Relaxed structures from a DFT study of interstitial H near the interface of orthorhombic Hf0.5Zr0.5O2(100) on amorphous Al2O3

They can include metastable forms and reference structures, such as a clean host or a free molecule. Learned potentials proposed many of the starting structures, and made any amorphous part.

A periodic cell (Al108HHf50O362Zr50, charge -1), relaxed in HSE06:
571
Lattice="11.3553 11.343 0 -11.2586 11.343 0 0 0 24.4208" pbc="T T T"
O -7.647 8.175 0.129
O 3.61 8.193 0.126
O -3.773 8.711 0.118
O 7.504 8.657 0.106
O 10.121 10.216 0.144
O -6.768 10.777 0.131
O 4.458 10.799 0.104
O -5.038 12.934 0.112
O 6.264 12.964 0.111
O -4.15 15.307 0.052
O 7.168 15.335 0.078
O 1.442 3.449 0.177
O -2.667 6.132 0.179
O 1.431 14.763 0.186
O 4.756 15.849 0.23
O -2.626 17.456 0.165
O -6.572 15.82 0.251
O -1.228 10.097 0.382
O 8.998 13.538 0.446
O -0.163 6.481 0.53
O -9.419 11.033 0.537
O 1.8 11.007 0.53
O -2.28 13.535 0.483
O -0.127 17.863 0.541
Zr -4.863 11.101 0.954
Zr 6.393 11.124 0.95
Zr 4.143 6.395 1.062
Zr 1.965 13.011 1.143
Zr -2.391 15.599 1.144
Zr 4.205 17.728 1.06
Zr -2.43 4.269 1.151
Zr -0.208 8.345 1.221
Zr -9.342 13.047 1.159
Zr -0.157 19.774 1.152
Hf 1.08 5.09 1.421
Hf 1.111 16.449 1.428
Hf -3.75 7.228 1.507
Hf -8.03 9.725 1.477
Hf 3.238 9.744 1.468
Hf 9.943 11.974 1.485
Hf -5.713 14.38 1.475
Hf 5.598 14.401 1.466
Hf -3.698 18.557 1.503
Hf -1.375 11.975 1.551
O -7.467 13.172 1.828
O 3.833 13.185 1.814
O 8.185 10.94 1.905
O -3.125 10.965 1.979
O -0.647 4.037 2.066
O 1.532 8.61 2.078
O -0.615 15.402 2.08
O 1.583 19.942 2.05
O -5.371 6.197 2.245
O 5.931 6.195 2.248
O -1.844 7.937 2.425
O -1.804 19.29 2.369
O 0.432 1.136 2.5
O 2.801 5.647 2.527
O -6.199 10.212 2.487
O 5.08 10.224 2.468
O 0.468 12.502 2.493
O 2.854 16.998 2.524
O -3.946 14.764 2.568
O 7.366 14.765 2.57
O -7.447 8.008 2.744
O 3.853 8.008 2.739
O -5.191 12.56 2.716
O 6.11 12.569 2.711
O 1.631 3.399 2.788
O -2.932 5.683 2.797
O 1.675 14.759 2.792
O -2.885 17.021 2.796
O -0.665 21.605 2.757
O -0.735 10.298 2.867
O 0.39 6.4 3.117
O -4.191 8.556 3.112
O 7.108 8.56 3.099
O -8.639 10.926 3.136
O 2.65 10.96 3.125
O 0.451 17.708 3.141
O -1.855 13.129 3.211
O 9.453 13.107 3.181
O -6.369 15.3 3.224
O 4.938 15.309 3.22
Zr -2.494 9.665 3.713
Zr 8.818 9.662 3.654
Zr -6.899 11.976 3.732
Zr 4.403 11.986 3.729
Zr -0.162 2.888 3.775
Zr 2.114 7.433 3.795
Zr -0.104 14.247 3.78
Zr 2.161 18.772 3.782
Zr -4.706 5.134 3.866
Zr -4.661 16.478 3.863
Hf 3.08 4.086 4.119
Hf -1.415 6.374 4.082
Hf -5.968 8.652 4.096
Hf 5.336 8.652 4.085
Hf -10.499 10.898 4.077
Hf 0.811 10.904 4.106
Hf -3.69 13.19 4.083
Hf 7.624 13.186 4.069
Hf 3.127 15.436 4.114
Hf -1.363 17.711 4.068
O -3.562 11.122 4.64
O 7.736 11.11 4.603
O -8.06 13.367 4.631
O 3.249 13.374 4.635
O 1 20.205 4.634
O -1.287 4.34 4.662
O -5.838 6.62 4.714
O 5.462 6.621 4.712
O 0.963 8.868 4.658
O -1.239 15.687 4.675
O 0.163 1.283 5.118
O 2.426 5.83 5.127
O -2.076 8.106 5.094
O -6.602 10.393 5.128
O 4.701 10.394 5.114
O 0.21 12.634 5.126
O 2.478 17.176 5.126
O -2.029 19.452 5.058
O -4.311 14.882 5.189
O 7 14.88 5.184
O 1.326 3.548 5.409
O -3.194 5.832 5.385
O -7.738 8.124 5.381
O 3.568 8.126 5.385
O -0.917 10.373 5.443
O 10.381 10.379 5.386
O -5.437 12.641 5.38
O 5.874 12.64 5.376
O 1.376 14.895 5.414
O -3.15 17.176 5.38
O -0.165 6.578 5.815
O -4.665 8.864 5.806
O 6.631 8.86 5.8
O -9.211 11.089 5.82
O 2.106 11.099 5.835
O -2.402 13.379 5.83
O 8.913 13.376 5.809
O -6.902 15.645 5.843
O 4.409 15.647 5.843
O -0.125 17.924 5.816
Zr -2.552 4.084 6.413
Zr 4.237 6.367 6.41
Zr -0.291 8.633 6.41
Zr -4.788 10.901 6.397
Zr 6.522 10.896 6.38
Zr -9.297 13.125 6.401
Zr 2.009 13.134 6.41
Zr -2.504 15.431 6.417
Zr 4.285 17.709 6.409
Zr -0.247 19.98 6.381
Hf 0.971 5.143 6.728
Hf -3.535 7.422 6.72
Hf -8.044 9.696 6.739
Hf 3.268 9.7 6.744
Hf -1.272 11.962 6.73
Hf 10.04 11.956 6.709
Hf -5.757 14.218 6.749
Hf 5.551 14.217 6.747
Hf 1.017 16.492 6.725
Hf -3.489 18.766 6.706
O -0.721 3.993 7.305
O -5.219 6.269 7.263
O 6.087 6.267 7.26
O 1.541 8.598 7.306
O -2.984 10.833 7.322
O 8.325 10.83 7.299
O -7.469 13.064 7.301
O 3.837 13.07 7.309
O -0.672 15.336 7.31
O 1.584 19.931 7.288
O 0.462 1.115 7.721
O 2.739 5.67 7.707
O 0.512 12.46 7.731
O 2.787 17.013 7.703
O -1.727 19.301 7.744
O -1.772 7.955 7.765
O -6.251 10.206 7.795
O 5.059 10.211 7.789
O -3.988 14.757 7.765
O 7.32 14.757 7.755
O -2.849 5.673 7.993
O -7.403 7.957 8.002
O 3.905 7.959 8.004
O -0.653 10.206 8.037
O -5.11 12.497 8.043
O 6.198 12.499 8.043
O -2.804 17.018 7.988
O -0.604 21.549 8.006
O 1.616 3.393 8.055
O 1.668 14.736 8.061
O 7.179 8.524 8.446
O 0.392 6.298 8.453
O -4.126 8.523 8.454
O -8.61 10.816 8.487
O 2.702 10.816 8.499
O -1.843 13.115 8.486
O 9.463 13.113 8.47
O -6.347 15.329 8.487
O 4.963 15.328 8.492
O 0.441 17.636 8.452
Zr -0.19 2.86 9.047
Zr -4.666 5.154 9.018
Zr 2.132 7.382 9.012
Zr -6.861 11.918 9.048
Zr -4.623 16.499 9.016
Zr 2.182 18.721 9.006
Zr -2.449 9.71 9.087
Zr 8.858 9.71 9.071
Zr 4.451 11.921 9.053
Zr -0.138 14.205 9.053
Hf -10.474 10.809 9.288
Hf 0.839 10.809 9.303
Hf 3.11 4 9.369
Hf -1.41 6.386 9.362
Hf -5.91 8.571 9.408
Hf 5.399 8.574 9.406
Hf -3.641 13.186 9.427
Hf 7.67 13.185 9.422
Hf 3.164 15.337 9.374
Hf -1.363 17.727 9.35
O -5.908 6.532 9.835
O 5.394 6.537 9.83
O 0.949 8.806 9.928
O -8.045 13.308 9.937
O 0.997 20.149 9.909
O -1.214 4.362 10.004
O -3.578 11.164 9.984
O 7.725 11.162 9.972
O 3.263 13.306 9.952
O -1.174 15.704 10.002
O 2.464 5.731 10.236
O 2.524 17.071 10.231
O 0.215 1.188 10.288
O 0.263 12.533 10.296
O 7.1 14.929 10.341
O -1.999 8.113 10.417
O -4.227 14.927 10.352
O -1.949 19.453 10.398
O -6.55 10.328 10.503
O 4.757 10.331 10.504
O -3.18 17.219 10.545
O -3.223 5.876 10.555
O -0.987 10.43 10.634
O 10.32 10.428 10.612
O 1.323 3.474 10.72
O -7.763 8.054 10.658
O 3.539 8.058 10.662
O -5.507 12.683 10.718
O 5.803 12.689 10.734
O 1.369 14.821 10.727
O -4.52 8.887 11.012
O 6.792 8.893 11.004
O -0.178 6.608 11.181
O -9.177 10.92 11.177
O 2.124 10.923 11.193
O -2.357 13.363 11.167
O 8.956 13.359 11.157
O -6.885 15.579 11.222
O 4.428 15.567 11.243
O -0.125 17.948 11.171
Zr -9.374 12.891 11.524
Zr 1.928 12.897 11.534
Zr 4.103 6.274 11.64
Zr 4.16 17.614 11.637
Zr -0.19 20.092 11.639
Zr -2.68 4.151 11.664
Zr -0.244 8.75 11.654
Zr -4.791 10.851 11.711
Zr 6.521 10.854 11.709
Zr -2.628 15.499 11.659
Hf 0.797 5.042 11.893
Hf 0.845 16.389 11.901
Hf -3.431 7.406 11.974
Hf -3.382 18.753 11.958
Hf -7.91 9.532 12.115
Hf 3.392 9.531 12.12
Hf -1.248 11.95 12.185
Hf 10.065 11.95 12.178
Hf -5.919 14.075 12.218
O 5.903 6.834 12.342
Hf 5.372 14.059 12.258
O -5.397 6.818 12.353
O -0.858 4.114 12.661
O 2.347 5.934 12.722
O -2.864 10.682 12.716
O 8.448 10.681 12.706
O -7.838 13.336 12.748
O -0.811 15.458 12.665
O 2.408 17.268 12.718
O 1.505 8.533 12.791
O 3.453 13.314 12.782
O 1.563 19.871 12.766
O 0.398 1.641 12.92
O 0.437 12.984 12.928
O -4.147 14.719 12.97
O 7.158 14.706 12.984
O -2.995 5.694 13.116
O -1.638 8.08 13.12
O -0.183 10.351 13.106
O -2.946 17.043 13.101
O -1.588 19.417 13.095
O -0.123 21.692 13.082
O -6.105 9.803 13.181
O 5.202 9.783 13.168
O 6.142 12.241 13.227
O -5.156 12.256 13.212
O -7.48 7.698 13.425
O 3.815 7.697 13.428
O -3.93 8.262 13.822
O 7.385 8.254 13.817
O -1.864 1.953 13.894
O 1.361 3.89 13.889
Al -5.673 7.768 13.913
Al 5.626 7.803 13.89
O -8.436 10.435 13.889
O 2.868 10.434 13.904
O -1.823 13.304 13.912
O 1.409 15.224 13.904
Al -0.332 2.971 13.951
Al -0.286 14.318 13.958
Al 2.164 18.498 14.037
Al 2.105 7.158 14.05
Al -2.649 9.505 14.088
Al 8.664 9.502 14.078
O -6.847 15.163 14.123
Al 2.889 2.925 14.167
Al 1.196 9.911 14.201
Al 2.916 14.236 14.209
O 4.447 15.12 14.172
Al 1.251 21.255 14.189
Al -3.329 14.062 14.368
Al 7.995 14.055 14.382
O 0.351 17.707 14.448
O 0.298 6.372 14.473
Al -1.146 7.351 14.735
Al -1.089 18.692 14.713
Al -3.614 5.694 14.776
O -5.373 6.047 14.809
O 5.934 6.081 14.8
Al -4.877 11.671 14.846
Al -3.573 17.069 14.754
Al 6.443 11.673 14.863
Al -7.098 9.937 15.01
Al 4.2 9.951 15.026
Al 4.469 5.182 15.202
Al 4.505 16.507 15.226
O 2.749 5.819 15.347
O 1.588 8.425 15.289
O -3.552 10.543 15.266
O 7.749 10.524 15.255
O 2.796 17.162 15.337
O 1.64 19.761 15.259
O -1.218 20.39 15.345
O -3.152 4.107 15.447
Al 0.952 4.961 15.405
O -1.279 9.051 15.382
O -3.144 15.47 15.426
Al 1.012 16.315 15.408
O -6.039 8.51 15.502
O 5.256 8.524 15.49
O -4.26 13.149 15.492
O 7.083 13.135 15.511
O -8.92 13.458 15.516
O -0.484 3.835 15.597
O -10.54 10.979 15.614
O 0.756 10.971 15.636
O 2.315 13.447 15.558
O -0.446 15.199 15.601
O -2.412 6.622 15.731
O -2.344 17.952 15.721
O -6.263 11.32 15.806
O 5.042 11.333 15.805
O -8.077 9.917 16.516
O 3.224 9.952 16.541
Al 1.652 12.246 16.535
Al -9.67 12.302 16.481
Al -0.323 9.969 16.582
Al -0.264 21.308 16.556
Al -1.892 3.877 16.734
Al -1.876 15.295 16.687
Al 2.242 19.972 16.93
O 4.425 4.902 16.954
Al -5.227 8.143 17.038
Al 6.099 8.144 17.006
Al 2.195 8.654 16.953
Al -3.142 10.295 16.969
Al 8.181 10.297 16.957
O 4.457 16.242 16.98
O 1.151 5.259 17.218
Al -3.94 13.334 17.189
Al 7.414 13.312 17.22
O 1.198 16.606 17.225
O -3.488 8.621 17.337
O 7.831 8.616 17.315
O -2.195 13.645 17.328
O -2.211 2.256 17.405
O -4.675 6.447 17.445
O -1.538 10.879 17.426
O 9.777 10.868 17.379
O -4.624 17.794 17.438
Al 2.905 5.68 17.48
Al -7.024 11.004 17.49
Al 4.325 11.021 17.503
Al 2.95 17.03 17.537
O 0.415 1.522 17.67
Al -2.761 6.87 17.656
O -4.021 11.637 17.743
O 7.279 11.607 17.739
Al -2.714 18.225 17.662
O 0.741 20.475 17.746
O 3.086 7.4 17.767
O 0.701 9.191 17.805
O -8.528 11.986 17.818
O 0.456 12.683 17.789
O 3.153 18.752 17.777
O 5.33 9.425 17.928
O 2.815 12.007 17.86
O -4.829 14.572 17.879
O 6.492 14.566 17.86
Al -5.344 16.201 17.918
Al 5.966 16.188 17.922
O -2.273 5.076 17.988
O -5.993 9.44 17.951
O -2.242 16.428 17.987
O -0.997 7.186 18.248
Al -1.215 12.478 18.318
O -0.979 18.536 18.28
Al 10.224 12.349 18.434
Al 0.189 5.882 18.581
Al 0.217 17.238 18.584
O 5.082 11.636 19.03
O -6.281 11.651 19.033
Al -9.723 12.439 19.094
Al 1.661 12.455 19.183
O 3.096 5.37 19.3
Al 0.025 8.359 19.297
O 3.14 16.723 19.338
Al 0.072 19.742 19.292
Al -4.449 11.491 19.447
O 1.247 18.371 19.433
O 1.203 7.032 19.466
O -11.105 11.245 19.532
Al 6.951 11.478 19.472
Al 5 9.248 19.617
Al -6.358 9.264 19.646
O 1.669 2.874 19.729
O -3.334 6.805 19.725
O 1.715 14.22 19.747
O -5.443 16.272 19.683
O 5.879 16.284 19.687
O -3.294 18.145 19.74
O -0.447 4.801 19.807
Al 3.046 7.269 19.755
O -1.059 13.536 19.798
O -0.416 16.14 19.811
Al 3.063 18.665 19.79
O -1.094 2.206 19.852
O -6.325 7.515 19.879
O 4.986 7.501 19.87
O 3.217 9.223 19.851
O -2.406 11.582 19.903
O 8.858 11.618 19.899
Al -2.265 5.154 19.962
O -8.116 9.255 19.958
O 0.513 11.2 19.996
Al -2.228 16.524 19.988
O -1.491 8.919 20.144
Al 3.043 3.897 20.232
O -1.419 20.308 20.196
O -3.219 3.743 20.325
Al -5.022 6.472 20.338
O -4.412 12.993 20.344
O -6.847 14.15 20.34
O -3.166 15.096 20.343
Al 3.091 15.253 20.264
Al 0.108 3.268 20.438
Al 6.283 6.452 20.35
O 6.42 10.047 20.377
O -4.898 10.058 20.364
Al -6.995 12.398 20.448
O 6.845 12.994 20.38
O 4.48 14.194 20.367
Al 0.135 14.605 20.427
O -8.688 11.894 20.497
O 2.777 11.914 20.517
Al 4.459 12.439 20.451
Al -5.015 14.71 20.49
Al 6.309 14.737 20.515
Al -2.652 13.376 20.627
Al 8.652 13.375 20.615
Al 2.039 10.26 20.746
Al -1.063 10.603 20.662
Al 10.293 10.683 20.791
O 0.894 20.218 20.922
O 0.806 8.958 20.971
Al -9.42 10.324 21.003
Al -2.412 7.705 21.136
Al -2.355 19.09 21.146
O -1.997 6.014 21.583
O -1.953 17.388 21.606
O 3 7.201 21.807
O 3.077 18.522 21.835
O 2.542 4.321 21.939
O -6.315 11.664 21.948
O 7.656 8.621 22.045
O -3.554 8.719 22.042
O 4.995 11.652 21.971
O 2.545 15.658 21.957
O 0.409 22.367 22.02
O -4.903 6.271 22.082
Al -5.017 10.334 22.11
Al 6.234 10.308 22.119
O 0.259 14.135 22.133
O -4.938 17.557 22.087
O 0.247 2.861 22.154
H 9.3 10.56 22.154
O -5.056 14.831 22.303
O 6.303 14.871 22.322
Al 0.267 8.124 22.409
O 2.741 10.123 22.429
O -1.04 10.585 22.414
O -2.522 13.423 22.402
O 8.812 13.415 22.396
Al 0.337 19.478 22.404
O 0.462 6.367 22.457
O -8.447 10.099 22.513
O 0.502 17.717 22.473
Al 2.123 5.917 22.649
O -5.987 8.905 22.568
O 5.237 8.89 22.556
Al 2.164 17.263 22.669
Al -7.682 8.547 22.814
Al 3.538 8.572 22.817
Al 1.826 3.006 22.929
O -1.436 8.002 22.92
Al 1.824 14.349 22.937
O -1.379 19.44 22.889
Al 6.517 7.746 23.101
Al -4.701 7.793 23.116
Al 3.65 11.5 23.124
Al -7.593 11.502 23.183
Al -1.249 6.026 23.3
Al -1.199 17.366 23.312
Al -1.089 2.511 23.405
Al -2.466 9.594 23.399
Al 8.708 9.554 23.39
O 7.286 10.84 23.44
O -3.891 10.888 23.381
O -8.49 12.979 23.424
O 2.76 12.968 23.414
Al -3.966 13.835 23.402
Al -1.076 13.83 23.42
Al 7.395 13.853 23.437
Al -5.242 16.296 23.414
Al 6.117 16.339 23.415
O -1.273 4.253 23.796
O 0.812 8.957 23.829
Al 0.239 10.696 23.817
O -1.213 15.585 23.793
O 0.909 20.294 23.831
Al 0.53 22.135 23.752
O -0.121 12.455 24.23
O -0.108 1.199 24.292
O -5.355 6.696 24.349
O 2.43 5.864 24.378
O 5.904 6.665 24.351
O 2.47 17.19 24.393
